Relaxed structures from a DFT study of these cases:
- the reaction Co* + 2 Cl* + NH3(g) → Co vacancy + CoCl2(NH3)(g) at a top Co atom (originally bonded to 5 Cl) on CoCl2(10-14)
- the etch reaction CoCl2(s) + NH3(g) → CoCl2(NH3)(g) of bulk CoCl2 (R-3m)
- the reaction Co* + 2 Cl* → Co vacancy + CoCl2(g) at a top Co atom (originally bonded to 5 Cl) on CoCl2(10-14)
- the reaction Co* + NH3(g) → Co(NH3)* at a top Co atom (originally bonded to 5 Cl) on CoCl2(10-14)
- the reaction Co(NH3)* + 2 Cl* → Co vacancy + CoCl2(NH3)(g) at a top Co atom (originally bonded to 5 Cl) on CoCl2(10-14)
- a top Co atom (originally bonded to 5 Cl) carrying 1 NH3 on CoCl2(10-14)

They can include metastable forms and reference structures, such as a clean host or a free molecule. Learned potentials proposed many of the starting structures, and made any amorphous part.

A slab (48 Cl, 24 Co, 3 H and 1 N atoms, net moment 72 μB), relaxed in r2SCAN+rVV10 with the first 18 atoms held:
76
Lattice="12.6963 0 0 4.9352 11.6979 0 0 0 27.5" pbc="T T F"
Cl 12.586 0.162 6.004
Cl 2.826 2.115 6
Cl 5.766 4.064 6.002
Cl 8.706 6.013 6.003
Cl 11.646 7.96 6.004
Cl 14.584 9.909 6.005
Cl 7.898 0.851 6.411
Cl 10.836 2.801 6.411
Cl 13.774 4.753 6.413
Cl 4.016 6.702 6.414
Cl 6.955 8.65 6.414
Cl 9.894 10.598 6.411
Co 10.335 0.365 6.519
Co 13.272 2.317 6.518
Co 3.514 4.268 6.518
Co 6.454 6.216 6.52
Co 9.395 8.165 6.52
Co 12.332 10.114 6.519
Co 7.796 1.004 8.823
Co 10.732 2.954 8.821
Co 13.668 4.918 8.825
Co 3.907 6.866 8.839
Co 6.843 8.813 8.825
Co 9.794 10.755 8.821
Cl 10.197 0.569 8.857
Cl 5.415 1.408 8.872
Cl 13.135 2.53 8.852
Cl 8.349 3.355 8.872
Cl 3.374 4.484 8.856
Cl 11.284 5.307 8.87
Cl 6.308 6.432 8.857
Cl 14.229 7.272 8.905
Cl 9.25 8.375 8.853
Cl 4.456 9.213 8.906
Cl 12.199 10.321 8.857
Cl 7.41 11.16 8.869
Cl 7.733 1.099 11.269
Co 5.357 1.503 11.316
Cl 2.96 1.948 11.288
Cl 10.665 3.045 11.266
Co 8.285 3.445 11.317
Cl 5.884 3.887 11.293
Cl 13.599 4.993 11.267
Co 11.216 5.393 11.314
Cl 8.808 5.827 11.289
Cl 3.847 6.957 11.299
Cl 11.742 7.77 11.282
Cl 6.801 8.905 11.268
Cl 9.735 10.852 11.265
Co 7.359 11.258 11.313
Cl 4.964 11.695 11.283
Co 14.152 7.351 11.357
Co 4.415 9.311 11.36
Cl 14.715 9.716 11.474
Co 12.572 0.225 13.607
Co 2.82 2.151 13.625
Co 5.744 4.09 13.628
Co 8.667 6.031 13.624
Co 11.586 7.993 13.607
Cl 5.257 1.665 13.737
Cl 8.174 3.601 13.738
Cl 11.084 5.537 13.728
Cl 7.278 11.434 13.726
Cl 13.978 7.406 13.77
Cl 4.431 9.496 13.775
Co 14.601 9.88 13.888
Cl 10.34 0.466 14.097
Cl 12.232 10.143 14.099
Cl 13.274 2.363 14.162
Cl 3.499 4.301 14.165
Cl 6.42 6.241 14.164
Cl 9.342 8.18 14.161
N 14.802 9.577 15.955
H 15.339 8.739 16.153
H 13.89 9.479 16.389
H 15.274 10.365 16.387

A slab (48 Cl, 24 Co, 3 H and 1 N atoms, net moment 72 μB), relaxed in r2SCAN+rVV10 with the first 18 atoms held:
76
Lattice="12.6963 0 0 4.9352 11.6979 0 0 0 27.5" pbc="T T F"
Cl 12.586 0.162 6.004
Cl 2.826 2.115 6
Cl 5.766 4.064 6.002
Cl 8.706 6.013 6.003
Cl 11.646 7.96 6.004
Cl 14.584 9.909 6.005
Cl 7.898 0.851 6.411
Cl 10.836 2.801 6.411
Cl 13.774 4.753 6.413
Cl 4.016 6.702 6.414
Cl 6.955 8.65 6.414
Cl 9.894 10.598 6.411
Co 10.335 0.365 6.519
Co 13.272 2.317 6.518
Co 3.514 4.268 6.518
Co 6.454 6.216 6.52
Co 9.395 8.165 6.52
Co 12.332 10.114 6.519
Co 7.796 1.004 8.823
Co 10.732 2.955 8.821
Co 13.668 4.919 8.825
Co 3.907 6.865 8.839
Co 6.842 8.814 8.825
Co 9.794 10.755 8.821
Cl 10.198 0.57 8.857
Cl 5.415 1.408 8.871
Cl 13.135 2.53 8.852
Cl 8.349 3.355 8.872
Cl 3.374 4.484 8.856
Cl 11.284 5.307 8.87
Cl 6.309 6.432 8.857
Cl 14.229 7.273 8.905
Cl 9.25 8.375 8.853
Cl 4.456 9.213 8.904
Cl 12.199 10.321 8.857
Cl 7.41 11.16 8.871
Cl 7.732 1.1 11.269
Co 5.356 1.504 11.315
Cl 2.959 1.946 11.289
Cl 10.665 3.046 11.266
Co 8.285 3.445 11.317
Cl 5.884 3.887 11.293
Cl 13.6 4.994 11.267
Co 11.217 5.394 11.314
Cl 8.809 5.827 11.289
Cl 3.848 6.957 11.298
Cl 11.744 7.771 11.283
Cl 6.798 8.905 11.267
Cl 9.735 10.852 11.265
Co 7.359 11.256 11.315
Cl 4.964 11.696 11.283
Co 14.155 7.352 11.358
Co 4.41 9.313 11.356
Cl 14.713 9.717 11.472
Co 12.575 0.227 13.607
Co 2.821 2.152 13.625
Co 5.746 4.091 13.628
Co 8.668 6.032 13.625
Co 11.586 7.994 13.607
Cl 5.257 1.664 13.737
Cl 8.175 3.601 13.738
Cl 11.086 5.539 13.728
Cl 7.276 11.433 13.728
Cl 13.983 7.407 13.772
Cl 4.43 9.491 13.772
Co 14.605 9.873 13.892
Cl 10.344 0.465 14.097
Cl 12.232 10.142 14.098
Cl 13.276 2.367 14.16
Cl 3.502 4.303 14.164
Cl 6.422 6.241 14.164
Cl 9.34 8.181 14.159
N 14.783 9.603 15.97
H 15.359 8.798 16.191
H 13.87 9.465 16.391
H 15.206 10.421 16.396

A molecule (2 Cl, 1 Co, 3 H and 1 N atoms, net moment 3 μB), relaxed in r2SCAN+rVV10:
7
pbc="F F F"
Co 0.213 -0.563 1.001
Cl -0.145 -2.541 0.277
Cl 0.738 0.7 2.61
N -0.151 0.477 -0.733
H -1.01 0.135 -1.152
H 0.591 0.314 -1.406
H -0.235 1.479 -0.597

A molecule (2 Cl, 1 Co, 3 H and 1 N atoms, net moment 3 μB), relaxed in r2SCAN+rVV10:
7
pbc="F F F"
Co -0.966 0.303 0.58
Cl -2.356 0.07 -1.024
Cl -0.621 0.795 2.606
N 0.762 -0.22 -0.398
H 1.592 -0.115 0.175
H 0.875 0.352 -1.229
H 0.714 -1.185 -0.709
